Relaxed structures from a DFT study of the Si vacancy on Nb/Si-terminated C40 NbSi2(11-20)

They can include metastable forms and reference structures, such as a clean host or a free molecule. Learned potentials proposed many of the starting structures, and made any amorphous part.

A slab (Nb24Si47), relaxed in r2SCAN with the first 24 atoms held:
71
Lattice="6.5819 -8.3039 0 6.5819 8.3039 0 0 0 23" pbc="T T F"
Si 5.485 -5.468 6.5
Si 5.485 -2.836 6.5
Nb 5.485 0 6.5
Nb 12.067 0 6.5
Si 5.485 2.836 6.5
Si 5.485 5.468 6.5
Si 7.679 -3.494 7.64
Si 3.291 3.494 7.64
Si 9.873 3.494 7.64
Si 7.679 4.81 7.64
Nb 7.679 -6.228 7.699
Nb 3.291 -2.076 7.699
Nb 9.873 -2.076 7.699
Nb 7.679 2.076 7.699
Si 1.097 -0.658 7.757
Si 7.679 -0.658 7.757
Si 3.291 0.658 7.757
Si 9.873 0.658 7.757
Nb 5.485 -4.152 8.897
Si 5.485 -1.316 8.897
Si 12.067 -1.316 8.897
Si 5.485 1.316 8.897
Si 12.067 1.316 8.897
Nb 5.485 4.152 8.897
Si 3.267 -3.459 10.036
Si 3.284 -0.657 9.979
Si 9.857 -0.673 9.979
Si 1.098 0.669 9.995
Si 7.67 0.66 9.993
Si 7.68 -4.819 10.121
Si 9.857 -3.477 10.109
Nb 7.661 -2.067 10.13
Nb 3.293 2.087 10.079
Nb 9.878 2.076 10.072
Si 7.684 3.479 10.107
Nb 7.654 6.239 10.121
Nb 12.042 0.011 11.236
Si 5.489 -2.895 11.325
Nb 5.493 -0.051 11.319
Si 5.487 2.814 11.296
Si 5.481 -5.532 11.351
Si 5.488 5.445 11.367
Si 9.881 3.612 12.251
Si 7.694 -3.501 12.443
Nb 3.268 -2.026 12.416
Si 9.821 0.634 12.402
Nb 7.704 2.101 12.441
Si 3.301 3.488 12.399
Nb 7.691 -6.222 12.499
Nb 9.92 -2.06 12.538
Si 3.259 0.677 12.487
Si 7.685 4.83 12.477
Si 0.991 -0.634 12.607
Si 7.683 -0.658 12.686
Si 5.493 1.26 13.629
Nb 5.449 -4.209 13.679
Nb 5.538 3.928 13.743
Si 5.447 -1.4 13.803
Nb 11.883 0.328 14.059
Si 9.963 2.285 14.324
Si 5.159 6.228 14.632
Si 3.226 -0.571 14.706
Nb 3.294 2.075 14.728
Nb 7.662 -2.222 14.786
Si 7.926 3.505 14.785
Nb 7.735 6.157 14.787
Si 7.689 -4.898 14.862
Si 9.826 -3.538 14.901
Si 3.445 -3.185 14.882
Si 1.122 0.733 14.943
Si 9.71 -0.791 15.023

A slab (Nb24Si47), relaxed in r2SCAN with the first 24 atoms held:
71
Lattice="6.5819 -8.3039 0 6.5819 8.3039 0 0 0 23" pbc="T T F"
Si 5.485 -5.468 6.5
Si 5.485 -2.836 6.5
Nb 5.485 0 6.5
Nb 12.067 0 6.5
Si 5.485 2.836 6.5
Si 5.485 5.468 6.5
Si 7.679 -3.494 7.64
Si 3.291 3.494 7.64
Si 9.873 3.494 7.64
Si 7.679 4.81 7.64
Nb 7.679 -6.228 7.699
Nb 3.291 -2.076 7.699
Nb 9.873 -2.076 7.699
Nb 7.679 2.076 7.699
Si 1.097 -0.658 7.757
Si 7.679 -0.658 7.757
Si 3.291 0.658 7.757
Si 9.873 0.658 7.757
Nb 5.485 -4.152 8.897
Si 5.485 -1.316 8.897
Si 12.067 -1.316 8.897
Si 5.485 1.316 8.897
Si 12.067 1.316 8.897
Nb 5.485 4.152 8.897
Si 3.299 -0.658 9.984
Si 9.877 -0.664 9.996
Si 1.091 0.66 9.98
Si 7.678 0.662 9.985
Si 7.696 -4.819 10.082
Si 3.283 -3.49 10.093
Si 9.861 -3.485 10.108
Nb 7.674 -2.078 10.084
Nb 3.296 2.075 10.088
Nb 9.878 2.066 10.106
Si 7.699 3.483 10.072
Nb 7.687 6.221 10.078
Si 5.472 -5.454 11.318
Si 5.497 -2.843 11.318
Nb 5.49 0.001 11.32
Nb 12.056 0.005 11.315
Si 5.471 2.845 11.322
Si 5.506 5.456 11.297
Si 7.679 -3.513 12.4
Nb 7.692 2.075 12.441
Si 3.277 3.482 12.431
Si 9.87 3.487 12.429
Si 7.693 4.809 12.413
Nb 7.683 -6.243 12.453
Nb 3.283 -2.072 12.47
Nb 9.87 -2.117 12.476
Si 1.109 -0.663 12.495
Si 7.716 -0.663 12.502
Si 3.308 0.666 12.547
Si 9.873 0.635 12.615
Si 5.542 6.899 13.611
Nb 5.494 -4.143 13.679
Nb 5.477 4.173 13.671
Si 5.51 -6.909 13.771
Si 5.474 -1.377 13.759
Si 5.544 1.393 13.765
Nb 7.777 -2.05 14.68
Si 1.121 0.601 14.723
Si 7.748 0.607 14.685
Nb 3.236 2.08 14.749
Nb 7.737 6.226 14.734
Si 7.702 -4.821 14.83
Si 3.245 -3.514 14.836
Si 3.296 -0.617 14.778
Nb 9.818 2.128 14.75
Si 7.709 3.475 14.841
Si 9.822 -3.511 14.854

A slab (Nb24Si47), relaxed in r2SCAN with the first 24 atoms held:
71
Lattice="6.5819 -8.3039 0 6.5819 8.3039 0 0 0 23" pbc="T T F"
Si 5.485 -5.468 6.5
Si 5.485 -2.836 6.5
Nb 5.485 0 6.5
Nb 12.067 0 6.5
Si 5.485 2.836 6.5
Si 5.485 5.468 6.5
Si 7.679 -3.494 7.64
Si 3.291 3.494 7.64
Si 9.873 3.494 7.64
Si 7.679 4.81 7.64
Nb 7.679 -6.228 7.699
Nb 3.291 -2.076 7.699
Nb 9.873 -2.076 7.699
Nb 7.679 2.076 7.699
Si 1.097 -0.658 7.757
Si 7.679 -0.658 7.757
Si 3.291 0.658 7.757
Si 9.873 0.658 7.757
Nb 5.485 -4.152 8.897
Si 5.485 -1.316 8.897
Si 12.067 -1.316 8.897
Si 5.485 1.316 8.897
Si 12.067 1.316 8.897
Nb 5.485 4.152 8.897
Si 3.297 -0.657 9.986
Si 9.878 -0.661 9.99
Si 1.098 0.661 9.981
Si 7.669 0.66 9.985
Si 7.694 -4.816 10.089
Si 3.282 -3.485 10.096
Si 9.857 -3.489 10.096
Nb 7.683 -2.081 10.09
Nb 3.294 2.082 10.093
Nb 9.873 2.077 10.083
Si 7.695 3.486 10.083
Nb 7.681 6.224 10.086
Si 5.469 -5.463 11.313
Si 5.504 -2.844 11.321
Nb 5.48 0.003 11.32
Nb 12.067 0.007 11.301
Si 5.46 2.85 11.327
Si 5.497 5.463 11.298
Nb 7.69 -6.234 12.446
Si 7.702 -3.503 12.447
Si 9.851 3.489 12.422
Si 7.695 4.817 12.417
Nb 3.29 -2.064 12.483
Nb 9.858 -2.069 12.462
Si 7.669 -0.664 12.528
Si 1.108 -0.648 12.515
Si 9.868 0.645 12.529
Si 3.296 0.678 12.538
Nb 7.68 2.08 12.47
Si 3.273 3.529 12.493
Nb 5.534 4.163 13.649
Si 5.501 -6.934 13.719
Nb 5.46 -4.167 13.66
Si 5.501 1.409 13.738
Si 5.487 6.912 13.671
Si 5.494 -1.391 13.782
Nb 7.749 -2.118 14.73
Si 9.863 -0.624 14.713
Si 1.094 0.643 14.749
Si 7.653 0.574 14.736
Nb 9.803 2.043 14.748
Nb 7.762 6.246 14.735
Si 7.644 -4.873 14.823
Si 3.303 -0.557 14.758
Nb 3.21 2.102 14.75
Si 3.267 -3.492 14.865
Si 7.722 3.493 14.862

A slab (Nb24Si47), relaxed in r2SCAN with the first 24 atoms held:
71
Lattice="6.5819 -8.3039 0 6.5819 8.3039 0 0 0 23" pbc="T T F"
Si 5.485 -5.468 6.5
Si 5.485 -2.836 6.5
Nb 5.485 0 6.5
Nb 12.067 0 6.5
Si 5.485 2.836 6.5
Si 5.485 5.468 6.5
Si 7.679 -3.494 7.64
Si 3.291 3.494 7.64
Si 9.873 3.494 7.64
Si 7.679 4.81 7.64
Nb 7.679 -6.228 7.699
Nb 3.291 -2.076 7.699
Nb 9.873 -2.076 7.699
Nb 7.679 2.076 7.699
Si 1.097 -0.658 7.757
Si 7.679 -0.658 7.757
Si 3.291 0.658 7.757
Si 9.873 0.658 7.757
Nb 5.485 -4.152 8.897
Si 5.485 -1.316 8.897
Si 12.067 -1.316 8.897
Si 5.485 1.316 8.897
Si 12.067 1.316 8.897
Nb 5.485 4.152 8.897
Si 3.294 -0.667 9.987
Si 9.876 -0.661 9.993
Si 1.094 0.66 9.977
Si 7.681 0.658 9.982
Si 7.694 -4.813 10.088
Si 3.273 -3.497 10.087
Si 9.863 -3.482 10.089
Nb 7.676 -2.074 10.097
Nb 3.29 2.081 10.082
Nb 9.879 2.076 10.092
Si 7.68 3.476 10.105
Nb 7.675 6.223 10.083
Si 5.478 -5.457 11.314
Si 5.505 -2.85 11.319
Nb 5.487 0.002 11.276
Nb 12.069 0.004 11.32
Si 5.49 5.452 11.32
Si 5.459 2.801 11.377
Nb 7.698 -6.234 12.441
Si 7.708 -3.507 12.42
Nb 7.691 2.059 12.448
Si 3.31 3.479 12.447
Si 9.861 3.476 12.431
Si 7.695 4.791 12.413
Nb 3.281 -2.103 12.45
Nb 9.844 -2.053 12.458
Si 1.132 -0.657 12.499
Si 3.304 0.667 12.513
Si 9.872 0.684 12.546
Si 7.617 -0.613 12.601
Si 5.543 -6.94 13.741
Nb 5.513 -4.168 13.684
Si 5.462 -1.455 13.711
Si 12.031 -1.36 13.732
Nb 5.497 4.22 13.68
Si 3.354 -0.642 14.742
Si 1.183 0.605 14.703
Nb 3.324 2.037 14.708
Nb 7.763 6.218 14.723
Si 7.797 -4.842 14.844
Si 3.259 -3.509 14.83
Nb 7.741 -2.081 14.76
Si 9.87 -0.6 14.769
Si 7.726 0.643 14.781
Nb 9.879 2.083 14.778
Si 7.648 3.332 14.831
Si 9.86 -3.454 14.854
